Relaxed point defects in Bi2GeSe4 (R3m)

Each is one defect in a periodic cell, named by the atoms that it adds and removes. Nearby atoms may have rearranged, and its site needn't be the most stable one. Unless it was free, the lattice is the bulk crystal's, which may come from another functional.

One Ge vacancy (Bi14Ge6Se28, charge -1, atomic moments summing to 0.7 μB), relaxed in HSE06:
48
Lattice="-10.1702 3.523 0 -2.034 10.5691 0 -2.034 -1.1743 -13.3319" pbc="T T T"
Se -4.059 7.059 -11.452
Se -4.064 0.022 -11.443
Se -10.183 3.539 -11.439
Se -6.097 3.522 -11.438
Se -8.118 7.048 -11.449
Se -12.197 7.057 -11.432
Se -10.159 10.576 -11.432
Bi -6.077 1.195 -9.469
Bi -2.021 1.198 -9.465
Bi -8.118 4.717 -9.47
Bi -4.059 4.71 -9.478
Bi -10.163 8.239 -9.474
Bi -6.09 8.247 -9.47
Bi -12.195 11.751 -9.469
Se -8.117 2.355 -7.926
Se -4.052 2.387 -7.911
Se -10.14 5.875 -7.914
Se -6.083 5.91 -7.913
Se -12.172 9.394 -7.918
Se -8.11 9.408 -7.911
Se -4.044 9.407 -7.909
Se -8.34 6.821 -5.068
Se -3.791 6.914 -5.057
Se -10.016 10.451 -5.055
Se -6.163 10.874 -5.121
Se -10.231 3.352 -5.047
Se -2.038 3.464 -5.007
Se -6.164 3.649 -5.033
Ge -2.156 1.143 -3.871
Ge -8.273 4.653 -3.911
Ge -10.117 8.049 -3.865
Ge -12.08 11.54 -3.939
Ge -8.05 11.849 -3.891
Ge -3.978 4.764 -3.843
Se -4.086 2.367 -1.615
Se -10.18 5.89 -1.611
Se -6.125 5.877 -1.614
Se -2.04 5.907 -1.623
Se -8.142 9.411 -1.62
Se -4.101 9.408 -1.629
Se -10.193 12.932 -1.605
Bi -2.031 3.545 -0.038
Bi -6.12 3.559 -0.021
Bi -8.137 7.07 -0.032
Bi -4.082 7.066 -0.037
Bi -10.151 10.592 -0.023
Bi -6.098 10.582 -0.037
Bi -2.059 10.563 -0.024

One Ge vacancy (Bi14Ge6Se28, charge -2), relaxed in HSE06:
48
Lattice="-10.1702 3.523 0 -2.034 10.5691 0 -2.034 -1.1743 -13.3319" pbc="T T T"
Se -4.061 0.02 -11.428
Se -10.19 3.534 -11.431
Se -6.105 3.531 -11.429
Se -8.124 7.044 -11.436
Se -12.199 7.058 -11.421
Se -4.048 7.056 -11.443
Se -10.161 10.575 -11.424
Bi -6.078 1.195 -9.457
Bi -2.021 1.193 -9.456
Bi -8.12 4.717 -9.45
Bi -4.066 4.713 -9.472
Bi -10.166 8.234 -9.466
Bi -6.091 8.244 -9.47
Bi -12.197 11.75 -9.456
Se -8.117 2.35 -7.905
Se -4.052 2.376 -7.901
Se -10.143 5.876 -7.894
Se -6.088 5.903 -7.901
Se -12.178 9.388 -7.904
Se -8.105 9.407 -7.905
Se -4.048 9.401 -7.9
Se -6.162 10.883 -5.154
Se -8.36 6.835 -5.059
Se -10.28 3.387 -5.012
Se -2.05 3.466 -4.99
Se -6.178 3.629 -5.04
Se -3.816 6.897 -5.04
Se -10.041 10.471 -5.038
Ge -2.167 1.136 -3.874
Ge -8.29 4.668 -3.864
Ge -4.017 4.738 -3.851
Ge -12.119 11.54 -3.877
Ge -8.055 11.839 -3.898
Ge -10.116 8.064 -3.848
Se -4.088 2.375 -1.608
Se -10.183 5.896 -1.605
Se -6.12 5.885 -1.604
Se -2.044 5.915 -1.617
Se -8.135 9.416 -1.614
Se -4.106 9.426 -1.631
Se -10.188 12.938 -1.599
Bi -6.115 3.557 -0.015
Bi -2.035 3.555 -0.038
Bi -8.135 7.071 -0.026
Bi -4.08 7.077 -0.036
Bi -10.155 10.601 -0.022
Bi -6.097 10.591 -0.035
Bi -2.057 10.569 -0.027
